Relaxed structures from a DFT study of gaseous AsHPh; name: hydrido(phenyl)arsenic

They can include metastable forms and fragments. An ion may have rearranged or come apart. Learned potentials proposed many of the starting structures.

The neutral form of AsHPh (1 As, 6 C and 6 H atoms, doublet), relaxed in ωB97X-D3(BJ):
13
pbc="F F F"
As -2.537 0.735 1.419
H -2.141 0.036 2.714
C -0.786 0.722 -0.842
C 0.361 0.425 -1.575
C 1.39 -0.32 -0.992
C 1.266 -0.766 0.327
C 0.119 -0.469 1.062
C -0.926 0.28 0.488
H -1.589 1.305 -1.305
H 0.455 0.774 -2.608
H 2.291 -0.554 -1.566
H 2.069 -1.349 0.786
H 0.029 -0.82 2.094

The cation of AsHPh (1 As, 6 C and 6 H atoms, charge +1, singlet), relaxed in ωB97X-D3(BJ):
13
pbc="F F F"
As -2.468 0.731 1.365
H -2.116 0.048 2.68
C -0.797 0.735 -0.859
C 0.343 0.432 -1.582
C 1.362 -0.319 -0.974
C 1.259 -0.775 0.353
C 0.127 -0.481 1.088
C -0.926 0.282 0.493
H -1.601 1.319 -1.318
H 0.452 0.771 -2.614
H 2.263 -0.557 -1.549
H 2.07 -1.357 0.796
H 0.032 -0.829 2.121

The anion of AsHPh (1 As, 6 C and 6 H atoms, charge -1, singlet), relaxed in ωB97X-D3(BJ):
13
pbc="F F F"
As -2.571 0.749 1.438
H -2.159 0.049 2.738
C -0.776 0.715 -0.841
C 0.371 0.416 -1.573
C 1.412 -0.331 -1.006
C 1.265 -0.764 0.319
C 0.117 -0.462 1.05
C -0.951 0.289 0.5
H -1.574 1.3 -1.313
H 0.457 0.772 -2.608
H 2.313 -0.57 -1.58
H 2.063 -1.35 0.791
H 0.032 -0.815 2.083

The neutral form of AsPh (1 As, 6 C and 5 H atoms, triplet), relaxed in ωB97X-D3(BJ):
12
pbc="F F F"
As 2.593 1.944 -0.263
C 0.451 0.591 1.134
C -0.655 -0.238 1.244
C -1.166 -0.873 0.118
C -0.565 -0.676 -1.121
C 0.541 0.152 -1.234
C 1.066 0.798 -0.107
H 0.845 1.084 2.018
H -1.122 -0.389 2.212
H -2.031 -1.522 0.205
H -0.962 -1.17 -2.002
H 1.005 0.301 -2.204

The cation of AsPh (1 As, 6 C and 5 H atoms, charge +1, doublet), relaxed in ωB97X-D3(BJ):
12
pbc="F F F"
As 0.165 3.15 0.084
C 1.142 0.549 0.552
C 1.061 -0.822 0.512
C -0.075 -1.428 -0.038
C -1.14 -0.679 -0.552
C -1.077 0.693 -0.52
C 0.07 1.333 0.035
H 2.015 1.037 0.974
H 1.867 -1.433 0.901
H -0.132 -2.511 -0.066
H -2.004 -1.181 -0.97
H -1.892 1.291 -0.913

The anion of AsPh (1 As, 6 C and 5 H atoms, charge -1, doublet), relaxed in ωB97X-D3(BJ):
12
pbc="F F F"
As -2.598 1.613 1.227
C -1.156 -0.68 0.107
C -0.063 -1.359 -0.408
C 1.172 -0.728 -0.553
C 1.274 0.607 -0.164
C 0.181 1.285 0.353
C -1.079 0.67 0.51
H -2.105 -1.201 0.207
H -0.174 -2.401 -0.704
H 2.028 -1.26 -0.956
H 2.224 1.127 -0.265
H 0.294 2.326 0.648
